HfSc5Rh4In6 (Amm2)

HfSc5Rh4In6 was modelled from Hf3Rh2In3 (P-62m; itself a constructed crystal) by replacing 83.3% of the Hf by Sc in an ordered pattern.

How was it computed?
VASP relaxed the cell in r2SCAN, with PBE PAW potentials (Sc_sv, Rh_pv, In_d, Hf_pv), a 450 eV cutoff, Gaussian smearing of 0.1 eV. A copy was also relaxed with PBEsol (VASP) and the machine-learned potential PET-OMat-S.

Computing times, on virtual CPUs of a shared Intel Xeon server
Method | k-points | One run
r2SCAN (VASP) | 5×5×5 | not given
r2SCAN (GPAW) | 5×5×5 | 44 min on 8 CPUs
PBEsol (VASP) | 5×5×5 | not given
OFR2 (VASP) | 5×5×5 | not given
PET-OMat-S | n/a | under 1 s on 1 CPU
PBEsol+DMFT (w2dynamics) | 6×6×6 | not given
One run is the wall time to compute the 16-atom cell from scratch, at fixed geometry with those k-points, plus any analysis of its bands, orbitals and charges, which differs between methods. DMFT's k-points and times are for primitive cells, which can have fewer atoms, and one run covers its bands and all the iterations of its loop.

The density of states is a broadened average over interpolated bands, and can be 20% or more from the value at the Fermi level itself.

Where are the atoms?
{"space_group": "Amm2 (No. 38)", "abc_angstrom": [6.582, 12.828, 7.481], "angles": [90, 90, 90], "sites": [["Rh", "8f", 0.2472, 0.3351, 0.0014], ["In", "8f", 0.2482, 0.3827, 0.3824], ["In", "4c", 0.2518, 0, 0.2334], ["Sc", "4d", 0, 0.2099, 0.2117], ["Sc", "4e", 0.5, 0.2105, 0.2109], ["Hf", "2a", 0, 0, 0.5744], ["Sc", "2b", 0.5, 0, 0.5784]]}

What does the calculation predict?
Method | Formation energy (eV/atom) | Volume per atom (Å³) | Bulk modulus (GPa) | Density of states within 0.4 eV of E_F (states/eV per atom)
r2SCAN | −0.752 | 19.74 | n/a | 0.56
PBEsol | −0.682 | 19.22 | n/a | 0.60
PET-OMat-S | −0.661 | 20.09 | 92 | n/a

It has no band gap in r2SCAN. Dynamical mean-field theory (PBEsol+DMFT in w2dynamics; U = 4.5 eV and J = 0.67 eV on Rh d) describes the paramagnet at 600 K. Such results depend on U and J. The paramagnet is a Fermi liquid. It has a mass enhancement of 1.0 and no large unscreened d moment.

What is known of its stability?
At 0 K, PET-OMat-S finds no imaginary vibration in a supercell of 32 atoms.